Relaxed structures from a DFT study of S on O's site next to interstitial H in HfO2 (P21/c); at a 3-fold site of O

They can include metastable forms, forms that only their symmetry keeps from distorting, and reference structures, such as a clean host or a free molecule. Many lattices were held, and may come from another functional. Learned potentials proposed many of the starting structures, and made any amorphous part.

A supercell with the defect (1 H, 32 Hf, 63 O and 1 S atoms, charge +1), relaxed in r2SCAN:
97
Lattice="1.7293 0 -10.4475 9.3624 0 5.2101 -5.1136 -10.3633 0.0068" pbc="T T T"
O -1.348 -8.589 -9.637
Hf -2.508 -10.146 -8.927
O -0.728 -6.013 -8.732
O 4.344 -0.827 -8.673
O 1.039 -9.011 -7.936
O 1.044 -3.842 -7.949
O 1.554 -6.521 -7.746
O 1.544 -1.337 -7.737
O -1.789 -9.501 -7.022
O 3.359 -4.331 -7.01
Hf -0.021 -5.392 -6.766
Hf 5.113 -5.382 -6.765
Hf 5.033 -0.173 -6.752
Hf 2.205 -7.975 -6.31
Hf 2.192 -2.798 -6.318
Hf 7.16 -2.632 -6.224
O -1.177 -6.943 -6.079
O 3.933 -6.916 -6.067
O 3.919 -1.729 -6.046
O 0.616 -9.087 -5.331
O 5.698 -9.13 -5.341
O 0.618 -3.925 -5.344
O 5.647 -3.895 -5.303
O 1.121 -6.417 -5.152
O 6.205 -6.468 -5.133
O 1.118 -1.25 -5.123
O 6.167 -1.191 -5.087
O -2.193 -8.614 -4.394
O 2.896 -8.579 -4.385
O 2.901 -3.411 -4.395
Hf -0.445 -7.557 -4.18
O 7.882 -3.21 -4.191
Hf -0.454 -2.385 -4.151
Hf 4.649 -7.541 -4.132
Hf 4.636 -2.381 -4.106
Hf 9.733 -2.372 -4.13
Hf -3.354 -10.153 -3.693
Hf 1.76 -10.118 -3.678
Hf 1.792 -4.967 -3.741
Hf 6.889 -4.942 -3.742
O 3.516 -5.998 -3.458
O 8.646 -0.761 -3.472
O -1.548 -5.989 -3.442
O 3.48 -0.852 -3.416
O 0.156 -9.024 -2.695
O 5.291 -9.012 -2.722
O 0.203 -3.871 -2.723
O 5.288 -3.845 -2.704
O 0.79 -6.584 -2.553
O 5.801 -6.505 -2.524
O 0.673 -1.366 -2.515
O 5.799 -1.341 -2.492
O -2.637 -9.53 -1.77
O 2.484 -9.543 -1.77
O 2.467 -4.356 -1.783
O 7.582 -4.388 -1.777
Hf -0.604 -5.407 -1.552
H -1.513 -8.046 -1.456
Hf 4.23 -5.384 -1.536
Hf 4.241 -0.257 -1.52
Hf 9.354 -0.218 -1.537
Hf 1.365 -8.026 -1.074
Hf 6.422 -7.97 -1.104
Hf 1.347 -2.788 -1.072
Hf 6.446 -2.831 -1.092
O -1.845 -7.236 -1.031
O 3.078 -6.942 -0.835
O 3.075 -1.756 -0.821
O 8.183 -1.764 -0.843
O -0.24 -9.139 -0.088
O 4.864 -9.109 -0.108
O -0.191 -3.927 -0.101
O 4.868 -3.938 -0.106
O 0.265 -6.453 0.097
O 5.375 -6.44 0.092
O 0.228 -1.253 0.094
O 5.376 -1.276 0.115
O 2.049 -8.63 0.84
O 2.071 -3.421 0.839
O 7.165 -3.459 0.865
Hf -1.304 -7.595 1.128
Hf 3.781 -7.576 1.072
Hf 3.799 -2.373 1.097
Hf 0.888 -10.164 1.536
Hf 0.909 -4.953 1.537
Hf 6.012 -5.02 1.488
O 2.637 -6.012 1.769
O 7.727 -0.872 1.778
O 4.409 -9.083 2.511
O 4.46 -3.811 2.498
O 4.876 -6.619 2.658
O 4.89 -1.284 2.73
O 1.609 -9.539 3.448
Hf 8.45 -0.26 3.68
S 6.497 -4.776 3.996
Hf 5.45 -8.043 4.115
O 7.274 -1.792 4.384

A supercell with the defect (1 H, 32 Hf, 63 O and 1 S atoms, charge +1), relaxed in HSE06:
97
Lattice="1.7293 0 -10.4475 9.3624 0 5.2101 -5.1136 -10.3633 0.0068" pbc="T T T"
O -1.341 -8.603 -9.651
Hf -2.505 -10.145 -8.926
O -0.737 -6.025 -8.721
O 4.333 -0.843 -8.654
O 1.053 -3.842 -7.957
O 1.048 -9.011 -7.945
O 1.544 -6.52 -7.741
O 1.534 -1.335 -7.728
O -1.778 -9.485 -7.038
O 3.369 -4.314 -7.027
Hf -0.024 -5.392 -6.768
Hf 5.11 -5.381 -6.767
Hf 5.028 -0.173 -6.751
Hf 2.21 -7.975 -6.31
Hf 2.196 -2.798 -6.318
Hf 7.162 -2.629 -6.219
O -1.184 -6.929 -6.066
O 3.924 -6.9 -6.05
O 3.908 -1.71 -6.026
O 0.628 -3.922 -5.351
O 0.627 -9.084 -5.339
O 5.708 -9.128 -5.349
O 5.653 -3.889 -5.309
O 6.199 -6.467 -5.129
O 1.113 -6.418 -5.147
O 1.106 -1.25 -5.114
O 6.159 -1.193 -5.079
O -2.181 -8.631 -4.413
O 2.907 -8.595 -4.401
O 2.911 -3.427 -4.412
Hf -0.448 -7.557 -4.183
O 7.891 -3.224 -4.209
Hf -0.458 -2.385 -4.15
Hf 4.647 -7.539 -4.133
Hf 4.632 -2.381 -4.105
Hf 9.729 -2.368 -4.128
Hf -3.348 -10.151 -3.693
Hf 1.763 -10.115 -3.677
Hf 1.796 -4.967 -3.742
Hf 6.892 -4.938 -3.741
O 8.635 -0.778 -3.453
O -1.553 -6.003 -3.433
O 3.507 -6.013 -3.443
O 3.468 -0.87 -3.397
O 0.166 -9.026 -2.703
O 5.301 -9.014 -2.729
O 0.211 -3.878 -2.729
O 5.297 -3.847 -2.71
O 0.785 -6.582 -2.548
O 5.791 -6.505 -2.517
O 0.662 -1.367 -2.507
O 5.788 -1.341 -2.483
O -2.625 -9.511 -1.787
O 2.495 -9.526 -1.786
O 7.591 -4.374 -1.79
O 2.479 -4.338 -1.8
Hf -0.603 -5.409 -1.553
Hf 4.227 -5.384 -1.537
Hf 4.237 -0.258 -1.52
Hf 9.35 -0.218 -1.535
H -1.524 -8.038 -1.441
Hf 1.368 -8.027 -1.074
Hf 6.426 -7.971 -1.105
Hf 1.353 -2.789 -1.071
Hf 6.448 -2.831 -1.091
O -1.851 -7.228 -1.017
O 3.068 -6.926 -0.818
O 8.173 -1.75 -0.825
O 3.062 -1.736 -0.801
O -0.231 -9.137 -0.096
O 4.874 -9.106 -0.115
O -0.179 -3.929 -0.111
O 4.878 -3.938 -0.115
O 0.255 -6.453 0.101
O 5.367 -6.443 0.099
O 0.217 -1.254 0.102
O 5.364 -1.277 0.124
O 2.06 -8.647 0.823
O 2.081 -3.438 0.822
O 7.173 -3.472 0.852
Hf -1.308 -7.595 1.129
Hf 3.777 -7.575 1.072
Hf 3.795 -2.373 1.099
Hf 0.892 -10.163 1.536
Hf 0.913 -4.952 1.536
Hf 6.016 -5.021 1.484
O 2.625 -6.027 1.786
O 7.717 -0.887 1.794
O 4.421 -9.086 2.505
O 4.469 -3.813 2.49
O 4.864 -6.62 2.664
O 4.879 -1.281 2.739
O 1.619 -9.523 3.432
Hf 8.447 -0.262 3.678
S 6.497 -4.772 3.981
Hf 5.45 -8.044 4.114
O 7.265 -1.775 4.4

A supercell with the defect (1 H, 32 Hf, 63 O and 1 S atoms, charge +1), relaxed in PBEsol:
97
Lattice="1.7293 0 -10.4475 9.3624 0 5.2101 -5.1136 -10.3633 0.0068" pbc="T T T"
O -1.346 -8.59 -9.64
Hf -2.51 -10.14 -8.927
O -0.729 -6.014 -8.729
O 4.341 -0.827 -8.67
O 1.041 -9.009 -7.935
O 1.046 -3.84 -7.946
O 1.555 -6.52 -7.746
O 1.544 -1.337 -7.738
O -1.785 -9.498 -7.025
O 3.365 -4.328 -7.013
Hf -0.018 -5.396 -6.766
Hf 5.119 -5.385 -6.765
Hf 5.035 -0.177 -6.751
Hf 2.204 -7.979 -6.311
Hf 2.191 -2.802 -6.318
Hf 7.16 -2.638 -6.226
O -1.182 -6.937 -6.073
O 3.932 -6.913 -6.064
O 3.917 -1.727 -6.042
O 0.617 -9.087 -5.329
O 5.699 -9.13 -5.34
O 0.618 -3.925 -5.342
O 5.645 -3.895 -5.303
O 1.12 -6.417 -5.151
O 6.205 -6.469 -5.134
O 1.118 -1.249 -5.123
O 6.167 -1.191 -5.089
O -2.19 -8.614 -4.398
O 2.9 -8.581 -4.389
O 2.903 -3.412 -4.397
Hf -0.444 -7.55 -4.177
O 7.886 -3.21 -4.201
Hf -0.452 -2.38 -4.15
Hf 4.65 -7.536 -4.131
Hf 4.639 -2.377 -4.105
Hf 9.737 -2.368 -4.13
Hf -3.355 -10.146 -3.694
Hf 1.758 -10.113 -3.679
Hf 1.787 -4.961 -3.739
Hf 6.89 -4.936 -3.746
O 3.511 -5.999 -3.454
O 8.643 -0.763 -3.47
O -1.553 -5.986 -3.435
O 3.476 -0.853 -3.413
O 0.157 -9.023 -2.695
O 5.292 -9.011 -2.721
O 0.201 -3.869 -2.719
O 5.289 -3.846 -2.704
O 0.788 -6.585 -2.554
O 5.801 -6.504 -2.525
O 0.674 -1.365 -2.515
O 5.8 -1.343 -2.494
O -2.624 -9.516 -1.776
O 2.487 -9.542 -1.773
O 2.468 -4.354 -1.785
O 7.588 -4.383 -1.785
H -1.531 -8.079 -1.45
Hf -0.609 -5.411 -1.548
Hf 4.233 -5.388 -1.535
Hf 4.246 -0.262 -1.52
Hf 9.356 -0.222 -1.537
Hf 1.36 -8.03 -1.075
Hf 6.42 -7.973 -1.105
Hf 1.343 -2.793 -1.073
Hf 6.445 -2.836 -1.092
O -1.842 -7.238 -1.024
O 3.074 -6.94 -0.833
O 3.069 -1.751 -0.818
O 8.18 -1.762 -0.839
O -0.239 -9.141 -0.087
O 4.865 -9.109 -0.107
O -0.197 -3.928 -0.098
O 4.867 -3.938 -0.105
O 0.266 -6.452 0.099
O 5.374 -6.438 0.091
O 0.226 -1.252 0.094
O 5.375 -1.276 0.113
O 2.051 -8.631 0.838
O 2.072 -3.422 0.836
O 7.169 -3.461 0.861
Hf -1.302 -7.59 1.127
Hf 3.781 -7.572 1.07
Hf 3.8 -2.366 1.097
Hf 0.886 -10.16 1.536
Hf 6.008 -5.015 1.49
Hf 0.908 -4.949 1.537
O 2.637 -6.011 1.772
O 7.725 -0.873 1.779
O 4.412 -9.083 2.513
O 4.468 -3.807 2.5
O 4.875 -6.62 2.654
O 4.889 -1.283 2.727
O 1.612 -9.537 3.446
Hf 8.452 -0.265 3.68
S 6.482 -4.796 4.008
Hf 5.447 -8.041 4.115
O 7.276 -1.798 4.38

A supercell with the defect (1 H, 32 Hf, 63 O and 1 S atoms, charge +1), relaxed in RPBE:
97
Lattice="1.7293 0 -10.4475 9.3624 0 5.2101 -5.1136 -10.3633 0.0068" pbc="T T T"
O -1.365 -8.557 -9.609
Hf 0.372 -2.381 -9.345
Hf -2.511 -10.146 -8.927
O -0.711 -5.989 -8.75
O 4.369 -0.789 -8.712
O 1.024 -9.006 -7.924
O 1.031 -3.84 -7.94
O 1.571 -6.525 -7.755
O 1.558 -1.344 -7.751
O -1.815 -9.54 -6.985
O 3.338 -4.37 -6.974
Hf -0.018 -5.393 -6.765
Hf 5.117 -5.384 -6.763
Hf 5.037 -0.175 -6.754
Hf 2.2 -7.977 -6.308
Hf 2.19 -2.799 -6.319
Hf 7.167 -2.644 -6.233
O -1.157 -6.974 -6.105
O 3.955 -6.957 -6.104
O 3.945 -1.768 -6.084
O 0.6 -9.094 -5.318
O 5.684 -9.134 -5.33
O 0.605 -3.928 -5.334
O 5.635 -3.905 -5.295
O 1.134 -6.412 -5.159
O 6.208 -6.47 -5.133
O 1.133 -1.244 -5.135
O 6.182 -1.188 -5.101
O -2.217 -8.574 -4.356
O 2.876 -3.37 -4.357
O 2.868 -8.54 -4.348
Hf -0.444 -7.555 -4.176
O 7.865 -3.186 -4.164
Hf -0.451 -2.381 -4.153
Hf 4.648 -7.542 -4.129
Hf 4.641 -2.379 -4.107
Hf -3.358 -10.15 -3.692
Hf 1.758 -10.121 -3.677
Hf 1.788 -4.963 -3.739
Hf 6.888 -4.945 -3.742
O -1.534 -5.952 -3.465
O 3.54 -5.957 -3.492
O 3.506 -0.81 -3.455
O 8.671 -0.726 -3.515
O 0.139 -9.016 -2.684
O 5.278 -9.006 -2.712
O 0.191 -3.855 -2.715
O 5.274 -3.84 -2.693
O 0.799 -6.585 -2.562
O 5.815 -6.506 -2.53
O 0.69 -1.364 -2.525
O 5.814 -1.343 -2.503
O -2.659 -9.564 -1.735
O 2.46 -9.583 -1.736
O 2.437 -4.397 -1.743
O 7.564 -4.417 -1.746
Hf -0.609 -5.399 -1.555
H -1.496 -8.07 -1.483
Hf 4.233 -5.382 -1.532
Hf 4.244 -0.257 -1.521
Hf 9.359 -0.218 -1.542
Hf 1.362 -8.025 -1.074
Hf 6.419 -7.968 -1.101
O -1.836 -7.253 -1.064
Hf 1.342 -2.786 -1.071
Hf 6.444 -2.83 -1.092
O 3.103 -6.98 -0.873
O 3.101 -1.797 -0.859
O 8.205 -1.795 -0.877
O -0.254 -9.144 -0.077
O 4.85 -9.114 -0.099
O -0.21 -3.928 -0.09
O 4.853 -3.94 -0.092
O 0.276 -6.45 0.088
O 5.388 -6.431 0.086
O 0.241 -1.25 0.084
O 5.392 -1.271 0.105
O 2.021 -8.587 0.878
O 2.046 -3.382 0.877
O 7.145 -3.423 0.9
Hf -1.301 -7.592 1.126
Hf 3.783 -7.576 1.07
Hf 3.803 -2.373 1.095
Hf 0.885 -10.163 1.537
Hf 0.908 -4.955 1.537
Hf 6.01 -5.015 1.499
O 2.666 -5.971 1.731
O 7.751 -0.832 1.742
O 4.391 -9.076 2.521
O 4.458 -3.807 2.515
O 4.894 -6.62 2.649
O 4.904 -1.291 2.715
O 1.582 -9.58 3.489
Hf 8.451 -0.261 3.681
S 6.481 -4.812 4.036
Hf 5.448 -8.039 4.119
O 7.303 -1.847 4.338
